Ti2HfSn (Cmcm)

Ti2HfSn was built from Ti2TaSn (Cmcm; itself a constructed crystal) by replacing Ta by Hf.

Structure relaxed by r2SCAN in a DFT program. Relaxed separately: the hybrid HSE06.

Computing times, on virtual CPUs of a shared AMD EPYC server
Method | k-points | One run
r2SCAN | 7×7×7 | 51 s on 1 CPU
r2SCAN+SOC | 7×7×7 | 2.1 min on 2 CPUs
HSE03 | 6×6×6 | 79 s on 6 CPUs
HSE06 | 6×6×6 | 72 s on 6 CPUs
PBEsol+DMFT (w2dynamics) | 8×6×6 | not given
One run is the wall time to compute the 8-atom cell from scratch, at fixed geometry with those k-points, plus any analysis of its bands, orbitals and charges, which differs between methods. DMFT's k-points and times are for primitive cells, which can have fewer atoms, and one run covers its bands and all the iterations of its loop.

The resistivity is only the part that phonons cause in a perfect, ordered crystal, by the Boltzmann equation with harmonic phonons and no thermal expansion. In tests, half of 74 compounds measured 1.1 to 2 times r2SCAN's value, or 1.2 to 2.1 times PBEsol's, in part from their defects. A quarter measured more, carbides often several times as much, and a few about a third less than was computed. Spin-orbit coupling is left out, and can matter with Hf: in tests with Ta, W, Re, Ir and Pt, leaving it out put the resistivity 4 to 36% low. The mean over directions is the inverse of the mean conductivity, and is near a polycrystal's value. HSE06 tends to make a metal's bands too wide and its moments too large, so a GGA is often nearer to measurement.

The crystal is orthorhombic (Cmcm). Its primitive cell in JSON:
{"lattice_angstrom": [[3.2111, -4.9137, 0.0], [3.2111, 4.9137, 0.0], [0.0, 0.0, 4.8277]], "species": ["Ti", "Ti", "Ti", "Ti", "Sn", "Sn", "Hf", "Hf"], "fractional": [[0.126, 0.3104, 0.75], [0.874, 0.6896, 0.25], [0.3104, 0.126, 0.25], [0.6896, 0.874, 0.75], [0.1728, 0.8272, 0.75], [0.8272, 0.1728, 0.25], [0.6265, 0.3735, 0.75], [0.3735, 0.6265, 0.25]]}

Property | r2SCAN | HSE06
Formation energy (eV/atom) | −0.343 | −0.342
Volume per atom (Å³) | 19.04 | 18.99
Resistivity from phonons at 300 K (mean over directions), in μΩ cm | 49.1 | n/a

It has no band gap in r2SCAN, and the states at the Fermi level are mainly Ti d and Hf d. It has none in HSE03 or HSE06 either. Dynamical mean-field theory (PBEsol+DMFT in w2dynamics; U = 3.7 eV and J = 0.57 eV on Ti d) describes the paramagnet at 600 K. Such results depend on U and J. The paramagnet is a Fermi liquid. It has a mass enhancement of 1.2 and no large unscreened d moment.

At 0 K, r2SCAN finds no imaginary vibration in a supercell of 96 atoms.